Relaxed structures from a DFT study of interstitial H in amorphous InGaZnO4 (cooled at 3 K/ps)

They can include metastable forms and reference structures, such as a clean host or a free molecule. Learned potentials proposed many of the starting structures, and made any amorphous part.

A periodic cell (24 Ga, 24 In, 96 O and 24 Zn atoms), relaxed in r2SCAN:
168
Lattice="12.899 0 0 0 12.899 0 0 0 12.899" pbc="T T T"
O 11.199 3.457 0.015
O 5.402 6.641 0.213
O 11.704 12.244 0.167
O 1.775 2.87 0.32
O 5.178 3.867 0.276
O 7.81 4.719 0.303
O 2.249 7.798 0.508
O 8.041 8.173 0.512
O 11.011 8.63 0.533
O 8.744 10.974 0.734
O 0.23 5.253 0.792
O 6.947 1.625 0.865
Ga 9.627 7.427 0.919
Zn 2.091 0.879 1.024
Ga 6.215 5.21 1.093
O 3.317 10.333 1.114
Ga 5.239 1.063 1.154
Zn 3.521 3.491 1.212
In 4.374 8.386 1.15
Zn 1.473 9.649 1.157
In 8.497 0.189 1.292
In 12.845 3.275 1.437
In 9.731 4.409 1.365
Zn 10.503 10.305 1.379
O 5.321 12.14 1.552
Ga 11.63 0.078 1.826
In 1.773 6.204 1.785
Zn 7.606 9.593 1.893
O 3.733 1.716 1.997
O 0.196 1.25 2.061
O 10.187 1.141 2.211
Ga 3.758 11.542 2.411
O 2.94 4.699 2.51
O 9.605 6.384 2.458
O 5.818 9.126 2.557
O 2.216 12.504 2.709
O 11.382 3.974 2.783
O 3.382 7.389 2.835
O 11.358 11.382 2.762
O 6.105 5.522 2.869
O 8.621 3.654 2.958
O 9.292 9.373 2.955
O 1.175 9.612 3.033
O 8.041 12.133 3.128
O 0.728 6.777 3.493
Ga 1.128 0.776 3.68
O 5.721 1.456 3.657
Zn 10.139 2.42 3.716
Zn 12.007 5.569 3.66
In 7.989 5.54 3.776
Zn 7.208 2.604 3.918
In 4.168 5.683 3.902
Zn 6.319 12.508 3.935
Ga 1.993 8.202 3.955
Ga 3.947 1.988 4.111
O 2.018 2.276 4.084
Zn 10.031 8 4.072
In 9.653 11.181 4.082
O 4.606 11.324 4.069
Ga 5.098 9.439 4.211
In 0.082 10.534 4.514
O 12.789 12.684 4.594
O 4.179 3.682 4.868
O 3.48 8.915 4.896
O 11.286 6.823 5.03
O 8.684 1.948 5.077
O 8.505 7.031 5.109
O 11.053 9.816 5.068
O 11.429 2.136 5.228
O 7.282 4.165 5.234
O 0.083 4.567 5.28
Zn 1.996 3.797 5.369
O 6.401 9.272 5.469
Zn 3.34 11.928 5.523
O 5.23 6.285 5.611
O 3.664 0.892 5.723
O 2.423 5.798 5.651
O 0.967 8.556 5.651
O 7.042 12.323 5.765
O 10.004 12.439 5.814
Ga 11.629 0.447 5.882
In 0.386 6.581 5.939
Zn 5.612 4.242 6.031
Zn 6.755 7.446 6.015
O 1.562 11.161 6.037
Ga 8.433 0.512 6.171
Ga 11.785 3.603 6.222
Zn 9.879 6.41 6.388
Zn 8.503 3.426 6.522
O 10.197 4.501 6.644
In 2.617 9.345 6.782
Zn 11.048 9.324 6.875
In 6.298 10.784 6.88
O 4.182 10.873 6.958
O 2.048 3.009 7.219
In 3.757 6.003 7.207
Ga 3.126 1.537 7.384
O 12.483 0.467 7.497
O 7.926 1.482 7.683
O 7.297 7.054 7.815
O 10.277 7.801 7.812
O 5.279 4.64 7.863
O 3.561 7.883 7.917
O 12.223 3.389 8.02
O 0.095 6.28 8.025
O 11.87 10.555 8.019
In 0.793 11.767 7.987
O 7.775 10.173 8.206
O 4.612 2.044 8.387
O 8.257 4.153 8.431
O 2.646 0.121 8.599
Zn 6.195 0.993 8.578
In 1.06 4.432 8.586
Zn 10.474 4.246 8.673
O 2.181 10.331 8.706
O 5.773 12.049 8.711
Ga 3.957 11.319 8.808
Zn 12.035 1.623 8.933
In 8.518 8.284 8.885
O 2.998 5.053 8.998
In 6.73 5.529 9.109
Zn 11.696 7.161 9.195
Ga 8.389 2.53 9.28
Ga 4.282 3.653 9.266
O 10.207 2.246 9.374
O 5.068 9.75 9.385
Ga 4.197 8.17 9.609
Ga 6.714 10.573 9.727
Ga 11.25 10.69 9.743
O 10.723 5.526 10.115
O 0.04 11.512 10.25
O 7.181 1.546 10.285
O 5.308 6.893 10.301
O 11.282 8.881 10.324
O 9.75 11.451 10.434
O 3.055 2.756 10.525
O 5.699 4.121 10.493
O 7.995 6.526 10.543
O 0.472 4.167 10.628
O 7.815 9.184 10.624
O 2.706 8.364 10.687
O 3.567 11.512 10.737
In 3.119 0.713 10.82
O 12.308 1.334 10.828
In 1.828 10.298 10.806
Zn 8.304 12.876 10.841
O 8.775 3.537 11.123
Ga 9.138 5.343 11.267
O 6.92 11.573 11.285
O 0.118 7.097 11.397
In 10.491 2.097 11.514
Ga 1.953 3.758 11.601
Zn 4.67 5.427 11.625
Ga 1.956 7.081 11.729
Ga 12.809 12.708 11.717
In 6.7 7.818 11.813
Zn 8.707 10.451 11.819
In 12.068 5.249 11.859
In 6.876 2.918 12.044
O 2.748 5.424 11.957
Ga 12.112 8.642 11.961
O 1.672 0.047 12.22
O 4.635 0.64 12.285
O 9.127 0.85 12.311
O 5.371 9.336 12.449
O 0.556 9.83 12.381
In 5.059 11.384 12.387
O 10.175 5.99 12.698

A periodic cell (24 Ga, 1 H, 24 In, 96 O and 24 Zn atoms, charge +1), relaxed in r2SCAN:
169
Lattice="12.899 0 0 0 12.899 0 0 0 12.899" pbc="T T T"
O 11.2 3.468 0.035
O 11.613 12.432 0.079
O 5.398 6.636 0.216
O 1.762 2.877 0.336
O 5.18 3.844 0.302
O 7.793 4.717 0.3
O 2.245 7.822 0.517
O 8.06 8.238 0.481
O 11.005 8.62 0.537
O 7.008 1.565 0.753
O 0.219 5.269 0.821
O 8.751 11.007 0.754
Ga 9.61 7.423 0.907
Zn 2.107 0.895 1.021
Ga 5.264 1.081 1.131
Ga 6.204 5.207 1.106
O 3.334 10.36 1.098
Zn 3.506 3.504 1.228
In 4.372 8.396 1.151
Zn 1.487 9.674 1.165
In 8.428 0.149 1.389
In 9.714 4.415 1.374
Zn 10.456 10.23 1.445
In 12.846 3.287 1.461
O 5.347 12.159 1.546
Ga 11.604 0.098 1.835
In 1.773 6.223 1.792
Zn 7.588 9.593 1.927
O 3.757 1.724 1.985
O 0.17 1.25 2.067
O 10.129 1.127 2.22
Ga 3.774 11.563 2.403
O 2.923 4.707 2.523
O 9.571 6.392 2.45
O 5.809 9.132 2.565
O 11.336 11.389 2.715
O 2.223 12.521 2.678
O 11.365 3.978 2.79
O 3.388 7.399 2.836
O 6.094 5.529 2.876
O 8.604 3.656 2.964
O 9.286 9.366 2.97
O 1.198 9.631 3.041
O 8.009 12.075 3.197
O 0.733 6.795 3.505
O 5.739 1.461 3.622
Ga 1.125 0.765 3.671
Zn 10.123 2.434 3.722
Zn 12.022 5.569 3.66
In 7.974 5.547 3.785
In 4.159 5.692 3.912
Zn 7.2 2.617 3.953
Ga 2.005 8.212 3.959
Zn 6.293 12.516 3.993
Ga 3.956 1.99 4.101
O 2.024 2.259 4.086
Zn 10.029 7.98 4.067
In 9.67 11.173 4.109
O 4.597 11.334 4.071
Ga 5.097 9.449 4.223
In 0.114 10.518 4.547
O 12.776 12.665 4.568
O 4.183 3.682 4.858
O 3.487 8.912 4.912
O 11.289 6.822 5.026
O 8.682 1.96 5.102
O 8.504 7.035 5.114
O 11.07 9.824 5.067
O 11.431 2.137 5.213
O 7.276 4.176 5.249
O 0.095 4.569 5.267
Zn 2.005 3.791 5.372
O 6.409 9.289 5.472
Zn 3.351 11.945 5.541
O 5.229 6.287 5.621
O 3.702 0.906 5.73
O 2.427 5.799 5.655
O 0.968 8.572 5.658
O 7.005 12.365 5.817
O 10.001 12.445 5.823
Ga 11.632 0.447 5.863
In 0.393 6.588 5.935
Zn 5.599 4.248 6.035
Zn 6.75 7.457 6.012
O 1.577 11.178 6.047
Ga 8.431 0.517 6.186
Ga 11.791 3.609 6.203
Zn 9.885 6.422 6.387
Zn 8.507 3.45 6.527
O 10.202 4.51 6.639
In 2.622 9.353 6.793
Zn 11.052 9.332 6.878
In 6.3 10.784 6.9
O 4.188 10.881 6.971
O 2.085 3.027 7.234
In 3.754 6.01 7.215
Ga 3.148 1.542 7.391
O 12.506 0.474 7.465
O 7.921 1.471 7.708
O 7.29 7.065 7.814
O 10.281 7.809 7.814
O 5.269 4.632 7.871
O 3.554 7.887 7.925
O 12.24 3.412 8
O 0.094 6.291 8.023
O 11.863 10.573 8.022
In 0.798 11.775 7.993
O 7.785 10.196 8.222
O 4.619 2.029 8.44
O 8.255 4.159 8.445
O 2.65 0.127 8.602
Zn 6.206 0.982 8.602
Zn 10.492 4.28 8.65
In 1.066 4.451 8.596
O 2.179 10.336 8.718
O 5.772 12.048 8.748
Ga 3.956 11.319 8.821
Zn 12.061 1.643 8.877
In 8.517 8.297 8.871
O 2.998 5.075 9.021
In 6.72 5.539 9.101
Zn 11.706 7.179 9.196
O 10.221 2.269 9.329
Ga 8.398 2.524 9.259
Ga 4.265 3.659 9.272
O 5.066 9.748 9.392
Ga 4.189 8.174 9.615
Ga 6.708 10.57 9.744
Ga 11.256 10.688 9.749
O 10.727 5.523 10.124
O 0.039 11.533 10.249
O 7.267 1.516 10.337
O 5.296 6.888 10.301
O 11.298 8.885 10.33
O 3.045 2.772 10.538
O 5.695 4.124 10.5
O 9.759 11.42 10.485
O 0.46 4.19 10.643
O 7.98 6.508 10.55
O 7.801 9.166 10.618
O 2.705 8.377 10.701
O 3.565 11.518 10.749
In 3.139 0.726 10.805
O 12.331 1.381 10.771
In 1.825 10.308 10.819
Zn 8.341 12.827 10.795
O 8.799 3.518 11.154
Ga 9.143 5.343 11.259
O 6.943 11.565 11.312
In 10.55 2.231 11.431
O 0.126 7.121 11.418
Ga 1.94 3.766 11.614
Zn 4.654 5.443 11.622
Ga 1.962 7.092 11.741
Ga 12.84 12.768 11.673
In 6.688 7.806 11.812
In 12.075 5.286 11.884
Zn 8.664 10.386 11.862
In 6.834 2.966 12.016
O 2.741 5.43 11.984
Ga 12.119 8.665 11.976
O 1.679 0.073 12.215
O 9.435 0.649 12.302
O 4.649 0.653 12.271
O 0.538 9.882 12.403
In 5.055 11.386 12.391
H 10.238 0.034 12.459
O 5.376 9.335 12.45
O 10.164 5.987 12.7

A periodic cell (24 Ga, 1 H, 24 In, 96 O and 24 Zn atoms, charge +1), relaxed in HSE06:
169
Lattice="12.899 0 0 0 12.899 0 0 0 12.899" pbc="T T T"
O 11.194 3.48 0.026
O 11.627 12.455 0.079
O 5.422 6.638 0.227
O 1.753 2.899 0.342
O 5.196 3.853 0.287
O 7.804 4.7 0.331
O 8.075 8.262 0.447
O 2.27 7.797 0.531
O 10.996 8.634 0.531
O 7.005 1.549 0.718
O 8.743 11.025 0.745
O 0.232 5.269 0.825
Ga 9.609 7.428 0.886
Zn 2.11 0.915 1.01
Ga 5.254 1.051 1.012
Ga 6.21 5.202 1.111
O 3.34 10.326 1.142
Zn 3.524 3.486 1.239
In 4.383 8.389 1.169
Zn 1.501 9.661 1.176
In 8.433 0.159 1.379
In 12.832 3.294 1.439
In 9.716 4.428 1.382
Zn 10.443 10.245 1.445
O 5.332 12.148 1.48
Ga 11.599 0.123 1.827
In 1.786 6.212 1.803
O 3.792 1.692 1.909
Zn 7.593 9.592 1.916
O 0.165 1.272 2.073
O 10.123 1.149 2.202
O 9.547 6.411 2.434
Ga 3.788 11.58 2.387
O 2.969 4.726 2.51
O 5.817 9.125 2.573
O 11.313 11.424 2.706
O 2.229 12.522 2.662
O 11.368 3.994 2.77
O 6.099 5.526 2.879
O 3.393 7.402 2.858
O 8.615 3.673 2.979
O 9.282 9.395 2.982
O 1.148 9.612 3.048
O 8.026 12.122 3.194
O 0.753 6.78 3.505
Ga 1.143 0.767 3.651
O 5.724 1.482 3.702
Zn 10.116 2.437 3.725
Zn 12.039 5.57 3.663
In 7.97 5.554 3.778
In 4.167 5.695 3.917
Zn 7.2 2.639 3.978
Zn 10.012 7.977 4.049
Ga 1.997 8.218 3.959
Zn 6.308 12.539 4.003
O 2.066 2.242 4.081
In 9.676 11.2 4.098
O 4.611 11.355 4.053
Ga 3.975 1.988 4.181
Ga 5.092 9.465 4.217
In 0.12 10.527 4.558
O 12.8 12.676 4.567
O 4.175 3.697 4.892
O 3.468 8.965 4.892
O 11.297 6.837 5.015
O 8.674 1.981 5.138
O 8.5 7.032 5.104
O 11.082 9.866 5.071
O 11.422 2.149 5.225
O 7.275 4.206 5.255
O 0.092 4.57 5.271
Zn 2.009 3.784 5.39
O 6.377 9.288 5.486
Zn 3.355 11.926 5.543
O 5.207 6.299 5.626
O 2.417 5.793 5.681
O 0.982 8.553 5.667
O 3.683 0.889 5.77
O 7.038 12.339 5.814
O 10.009 12.469 5.801
Ga 11.646 0.455 5.852
In 0.398 6.582 5.939
Zn 5.603 4.278 6.049
Zn 6.743 7.457 6.016
O 1.568 11.166 6.054
Ga 8.436 0.52 6.199
Ga 11.79 3.618 6.212
Zn 9.898 6.443 6.375
Zn 8.52 3.487 6.52
O 10.215 4.532 6.656
In 2.624 9.343 6.79
Zn 11.038 9.368 6.879
In 6.287 10.794 6.893
O 4.182 10.868 6.979
O 2.061 3.008 7.247
In 3.741 6.007 7.226
Ga 3.135 1.538 7.42
O 12.5 0.456 7.463
O 7.92 1.407 7.745
O 7.294 7.037 7.815
O 10.264 7.837 7.813
O 5.258 4.65 7.886
O 3.547 7.881 7.926
O 12.242 3.409 8.001
O 0.084 6.281 8.016
O 11.862 10.578 8.042
In 0.789 11.762 7.989
O 7.755 10.179 8.207
O 4.614 2.033 8.444
O 8.239 4.134 8.44
O 2.642 0.12 8.622
Zn 6.19 0.969 8.645
In 1.055 4.45 8.603
Zn 10.495 4.271 8.662
O 2.163 10.329 8.706
In 8.49 8.296 8.845
Ga 3.943 11.297 8.829
O 5.752 12.03 8.751
Zn 12.049 1.636 8.868
O 2.985 5.053 9.007
In 6.719 5.527 9.11
Ga 8.396 2.501 9.243
Zn 11.697 7.186 9.186
O 10.217 2.283 9.335
Ga 4.261 3.658 9.282
O 5.048 9.737 9.406
Ga 4.177 8.16 9.618
Ga 6.696 10.549 9.73
Ga 11.263 10.681 9.768
O 10.736 5.529 10.127
O 5.293 6.887 10.305
O 11.336 8.882 10.338
O 0.042 11.528 10.262
O 7.281 1.524 10.353
O 3.044 2.76 10.545
O 5.698 4.12 10.498
O 9.755 11.394 10.487
O 0.465 4.197 10.65
O 7.964 6.482 10.563
O 7.788 9.14 10.592
O 2.685 8.358 10.69
In 3.125 0.711 10.782
O 12.306 1.376 10.765
In 1.807 10.279 10.799
O 3.53 11.489 10.751
Zn 8.336 12.815 10.811
O 8.81 3.53 11.162
Ga 9.162 5.348 11.25
O 6.942 11.537 11.291
In 10.544 2.239 11.43
O 0.133 7.112 11.455
Ga 1.946 3.765 11.613
Zn 4.666 5.438 11.638
Ga 12.845 12.78 11.667
Ga 1.968 7.084 11.757
In 6.681 7.802 11.805
In 12.085 5.287 11.891
Zn 8.653 10.362 11.855
In 6.861 2.99 12.013
O 2.749 5.425 11.967
Ga 12.132 8.658 11.989
O 1.678 0.111 12.201
O 4.681 0.611 12.17
O 9.452 0.649 12.292
In 5.051 11.354 12.348
O 0.559 9.861 12.404
H 10.251 0.041 12.453
O 5.369 9.319 12.457
O 10.168 5.987 12.7

A periodic cell (24 Ga, 1 H, 24 In, 96 O and 24 Zn atoms, charge +1), relaxed in r2SCAN:
169
Lattice="12.899 0 0 0 12.899 0 0 0 12.899" pbc="T T T"
O 11.198 3.445 0.036
O 5.162 3.849 0.229
O 7.82 4.636 0.236
O 5.478 6.639 0.229
O 1.759 2.891 0.307
O 8.168 8.461 0.415
O 9.465 11.3 0.435
O 2.233 7.798 0.509
O 11.11 8.527 0.569
O 0.206 5.281 0.785
Ga 9.627 7.428 0.845
Zn 2.067 0.919 1.06
O 6.88 1.749 1.059
Ga 6.229 5.129 1.066
In 4.338 8.357 1.149
Ga 5.198 1.086 1.206
Zn 3.514 3.519 1.19
Zn 1.466 9.635 1.189
O 3.306 10.3 1.153
In 8.438 0.337 1.353
In 12.847 3.31 1.443
In 9.723 4.414 1.362
Zn 10.637 10.097 1.534
O 5.287 12.151 1.584
Ga 11.607 0.17 1.795
In 1.738 6.216 1.799
O 3.685 1.745 2.012
O 0.191 1.281 2.087
Zn 7.537 9.233 2.171
O 10.143 1.145 2.298
O 9.476 6.433 2.395
Ga 3.72 11.529 2.429
O 2.902 4.698 2.503
O 5.756 8.971 2.651
O 11.409 11.434 2.661
O 2.192 12.506 2.733
O 11.365 4 2.794
O 6.079 5.459 2.84
O 3.343 7.388 2.855
O 9.304 9.404 2.917
O 7.984 11.96 2.942
O 8.598 3.68 2.953
O 1.139 9.592 3.061
O 0.701 6.766 3.523
Ga 1.108 0.783 3.706
O 5.671 1.417 3.69
Zn 10.113 2.485 3.748
Zn 11.997 5.558 3.705
In 7.944 5.532 3.787
Zn 7.146 2.611 3.882
In 4.144 5.666 3.892
Zn 6.301 12.459 3.859
Zn 10.03 8.009 4.048
Ga 1.949 8.18 3.992
In 9.671 11.278 4.03
Ga 3.906 1.991 4.138
O 1.98 2.294 4.099
O 4.579 11.273 4.078
Ga 5.021 9.391 4.286
In 0.111 10.549 4.562
O 12.758 12.687 4.599
O 4.137 3.685 4.893
O 8.625 1.922 5.002
O 11.252 6.855 5.016
O 8.451 7.096 5.033
O 3.41 8.88 4.961
O 11.031 9.875 5.014
O 7.234 4.153 5.236
O 11.375 2.154 5.258
O 0.021 4.572 5.349
Zn 1.933 3.804 5.387
O 6.352 9.253 5.514
Zn 3.34 11.933 5.541
O 5.192 6.294 5.602
O 3.604 0.899 5.739
O 2.374 5.799 5.661
O 0.902 8.58 5.701
O 7.102 12.249 5.658
O 9.987 12.463 5.784
Ga 11.616 0.464 5.891
Zn 5.569 4.245 6.049
In 0.344 6.593 5.973
Zn 6.724 7.426 6.03
Ga 8.4 0.524 6.144
O 1.556 11.187 6.075
Ga 11.683 3.624 6.256
Zn 9.796 6.506 6.357
Zn 8.441 3.385 6.518
O 10.092 4.579 6.521
In 2.568 9.365 6.839
Zn 11.057 9.404 6.84
In 6.287 10.817 6.872
O 4.174 10.881 6.975
O 1.862 2.94 7.214
In 3.715 6.021 7.211
Ga 3.063 1.558 7.397
O 12.46 0.5 7.502
O 7.889 1.559 7.608
O 7.448 6.955 7.762
O 10.295 7.872 7.781
O 5.291 4.707 7.874
O 0.017 6.229 8.03
O 3.525 7.894 7.951
O 11.895 10.583 8.03
In 0.801 11.83 8.025
O 11.931 3.407 8.105
O 7.775 10.216 8.191
O 4.583 2.112 8.312
O 8.376 4.106 8.476
Zn 10.354 4.59 8.544
O 2.664 0.141 8.634
Zn 6.166 1.066 8.575
In 0.954 4.36 8.579
O 5.785 12.092 8.71
In 8.52 8.327 8.826
O 2.18 10.372 8.755
Ga 3.962 11.348 8.822
Zn 11.788 1.587 8.916
O 2.932 4.99 8.924
In 6.763 5.514 9.124
Zn 11.72 7.231 9.207
Ga 8.487 2.465 9.327
Ga 4.286 3.686 9.262
O 5.077 9.782 9.396
O 9.953 1.394 9.63
Ga 4.193 8.206 9.627
Ga 6.725 10.621 9.724
Ga 11.289 10.705 9.757
O 10.71 5.627 10.112
O 7.138 1.557 10.25
O 5.301 6.911 10.292
O 11.347 8.9 10.335
O 0.059 11.588 10.265
O 3.09 2.77 10.542
O 5.73 4.121 10.469
O 9.792 11.375 10.514
O 0.496 4.241 10.63
O 7.972 6.493 10.592
O 7.771 9.15 10.566
O 12.453 1.553 10.732
O 2.724 8.416 10.737
Zn 8.473 12.896 10.716
O 3.614 11.543 10.772
In 3.201 0.745 10.857
In 1.85 10.358 10.867
O 8.937 3.477 11.055
Ga 9.128 5.289 11.26
O 7.029 11.562 11.32
O 0.149 7.098 11.396
Ga 0.016 0.018 11.599
Ga 1.965 3.777 11.587
Zn 4.718 5.394 11.628
In 10.571 1.905 11.669
Ga 1.982 7.074 11.718
In 12.053 5.251 11.844
In 6.681 7.824 11.797
Zn 8.666 10.32 11.835
O 2.791 5.433 11.943
In 6.972 2.791 12.044
Ga 12.173 8.639 11.967
O 1.728 0.059 12.245
O 4.742 0.666 12.294
O 8.845 1.022 12.349
O 0.525 9.914 12.428
In 5.131 11.407 12.396
O 5.404 9.352 12.514
O 10.153 5.971 12.686
H 10.142 11.833 12.845
O 11.57 0.02 12.853

A periodic cell (24 Ga, 1 H, 24 In, 96 O and 24 Zn atoms, charge +1), relaxed in HSE06:
169
Lattice="12.899 0 0 0 12.899 0 0 0 12.899" pbc="T T T"
O 11.194 3.449 0.028
O 5.178 3.863 0.226
O 5.492 6.648 0.236
O 1.754 2.907 0.309
O 7.829 4.629 0.264
O 8.168 8.439 0.408
O 9.45 11.297 0.418
O 2.257 7.774 0.519
O 11.098 8.539 0.562
O 0.22 5.274 0.789
Ga 9.633 7.421 0.833
O 6.874 1.725 1.002
Zn 2.069 0.934 1.051
Ga 5.193 1.067 1.133
Ga 6.237 5.138 1.07
Zn 3.523 3.51 1.19
In 4.347 8.353 1.165
Zn 1.479 9.623 1.199
O 3.311 10.267 1.205
In 8.449 0.358 1.349
In 12.835 3.309 1.423
In 9.727 4.417 1.371
Zn 10.608 10.109 1.533
O 5.278 12.143 1.534
Ga 11.604 0.182 1.789
In 1.748 6.207 1.807
O 3.709 1.73 1.971
O 0.19 1.292 2.085
Zn 7.538 9.192 2.153
O 10.151 1.178 2.272
O 9.469 6.449 2.395
Ga 3.737 11.541 2.421
O 2.944 4.718 2.487
O 5.761 8.959 2.661
O 11.382 11.458 2.654
O 2.207 12.51 2.726
O 11.37 4.011 2.775
O 6.091 5.468 2.843
O 3.345 7.388 2.873
O 9.291 9.422 2.933
O 8.607 3.693 2.963
O 8.015 12.029 2.964
O 1.093 9.574 3.067
O 0.721 6.751 3.523
Ga 1.121 0.783 3.689
O 5.672 1.437 3.72
Zn 12.016 5.556 3.709
Zn 10.115 2.483 3.752
In 7.943 5.526 3.789
Zn 7.151 2.626 3.914
In 4.156 5.669 3.889
Zn 6.319 12.489 3.879
Zn 10.009 7.986 4.024
Ga 1.945 8.184 3.991
In 9.683 11.291 4.026
O 2.007 2.282 4.093
O 4.601 11.293 4.066
Ga 3.92 1.994 4.167
Ga 5.022 9.408 4.282
In 0.119 10.551 4.572
O 12.78 12.691 4.598
O 4.136 3.695 4.9
O 3.398 8.927 4.94
O 8.631 1.938 5.026
O 11.264 6.866 5.008
O 8.447 7.078 5.036
O 11.048 9.908 5.019
O 11.377 2.158 5.269
O 7.235 4.168 5.252
Zn 1.935 3.794 5.399
O 0.017 4.572 5.354
O 6.332 9.258 5.525
Zn 3.345 11.927 5.54
O 5.171 6.3 5.603
O 2.364 5.787 5.692
O 0.922 8.558 5.709
O 7.105 12.262 5.681
O 3.594 0.896 5.754
O 9.991 12.48 5.769
Ga 11.628 0.465 5.882
In 0.354 6.584 5.978
Zn 6.713 7.427 6.031
Zn 5.566 4.266 6.056
O 1.553 11.175 6.076
Ga 8.407 0.532 6.155
Ga 11.685 3.626 6.265
Zn 9.821 6.509 6.342
Zn 8.444 3.398 6.532
O 10.102 4.585 6.541
In 2.577 9.359 6.831
Zn 11.052 9.418 6.839
In 6.276 10.83 6.865
O 4.172 10.877 6.978
O 1.851 2.93 7.226
In 3.706 6.018 7.221
Ga 3.058 1.557 7.408
O 12.453 0.475 7.501
O 7.888 1.556 7.621
O 7.408 6.965 7.782
O 10.272 7.887 7.781
O 5.283 4.722 7.884
O 3.522 7.891 7.947
O 0.001 6.216 8.025
O 11.906 10.575 8.038
In 0.799 11.817 8.015
O 11.937 3.4 8.108
O 7.749 10.217 8.18
O 4.577 2.117 8.312
O 8.376 4.109 8.491
O 2.66 0.135 8.639
Zn 6.16 1.063 8.591
In 0.949 4.36 8.584
Zn 10.361 4.574 8.561
O 2.172 10.367 8.741
O 5.768 12.087 8.71
In 8.49 8.342 8.792
Ga 3.951 11.342 8.823
Zn 11.784 1.576 8.912
O 2.921 4.975 8.914
In 6.754 5.516 9.136
Zn 11.704 7.229 9.204
Ga 8.476 2.466 9.333
Ga 4.278 3.684 9.265
O 5.061 9.781 9.404
O 9.948 1.416 9.632
Ga 4.183 8.201 9.624
Ga 6.708 10.612 9.711
Ga 11.304 10.695 9.762
O 10.712 5.623 10.126
O 7.136 1.57 10.265
O 5.296 6.922 10.301
O 11.379 8.899 10.342
O 0.065 11.578 10.272
O 3.084 2.757 10.543
O 5.72 4.127 10.466
O 7.766 9.133 10.546
O 9.795 11.365 10.483
O 0.494 4.238 10.632
O 7.949 6.466 10.618
Zn 8.476 -0.001 10.722
O 12.431 1.536 10.735
O 2.705 8.4 10.723
In 3.181 0.732 10.842
In 1.84 10.334 10.843
O 3.586 11.525 10.772
O 8.925 3.481 11.07
Ga 9.135 5.29 11.264
O 7.026 11.55 11.295
O 0.153 7.088 11.428
Ga 0.013 0.01 11.601
Ga 1.966 3.774 11.581
Zn 4.721 5.403 11.637
In 10.57 1.914 11.662
Ga 1.985 7.068 11.729
In 6.676 7.829 11.792
Zn 8.673 10.325 11.796
In 12.063 5.248 11.852
O 2.791 5.428 11.922
In 6.973 2.825 12.038
Ga 12.184 8.633 11.978
O 1.722 0.087 12.235
O 4.735 0.634 12.241
O 8.884 1.001 12.349
O 0.552 9.891 12.423
In 5.133 11.394 12.363
O 5.403 9.351 12.523
O 10.159 5.96 12.694
H 10.129 11.835 12.846
O 11.581 12.892 12.859
